Relaxed crystal structures

LiMg2Tl (Fm-3m), relaxed in r2SCAN:
{"group": "Fm-3m", "cell": {"a": 6.909}, "sites": [["Mg", "8c", 0.25, 0.25, 0.25], ["Tl", "4a", 0, 0, 0], ["Li", "4b", 0.5, 0.5, 0.5]]}

K2TlBi (Fm-3m), relaxed in r2SCAN:
{"group": "Fm-3m", "cell": {"a": 8.365}, "sites": [["K", "8c", 0.25, 0.25, 0.25], ["Tl", "4a", 0, 0, 0], ["Bi", "4b", 0.5, 0.5, 0.5]]}

Cs2TlBi (Fm-3m), relaxed in r2SCAN:
{"group": "Fm-3m", "cell": {"a": 9.087}, "sites": [["Cs", "8c", 0.25, 0.25, 0.25], ["Tl", "4a", 0, 0, 0], ["Bi", "4b", 0.5, 0.5, 0.5]]}

Na2TlBi (Fm-3m), relaxed in r2SCAN:
{"group": "Fm-3m", "cell": {"a": 7.648}, "sites": [["Na", "8c", 0.25, 0.25, 0.25], ["Tl", "4a", 0, 0, 0], ["Bi", "4b", 0.5, 0.5, 0.5]]}

PaRu2Tl (Fm-3m), relaxed in r2SCAN:
{"group": "Fm-3m", "cell": {"a": 6.685}, "sites": [["Ru", "8c", 0.25, 0.25, 0.25], ["Tl", "4a", 0, 0, 0], ["Pa", "4b", 0.5, 0.5, 0.5]]}

LiCa2Tl (Fm-3m), relaxed in r2SCAN:
{"group": "Fm-3m", "cell": {"a": 7.689}, "sites": [["Ca", "8c", 0.25, 0.25, 0.25], ["Tl", "4a", 0, 0, 0], ["Li", "4b", 0.5, 0.5, 0.5]]}

Li2IrTl (Fm-3m), relaxed in r2SCAN:
{"group": "Fm-3m", "cell": {"a": 6.137}, "sites": [["Li", "8c", 0.25, 0.25, 0.25], ["Tl", "4a", 0, 0, 0], ["Ir", "4b", 0.5, 0.5, 0.5]]}
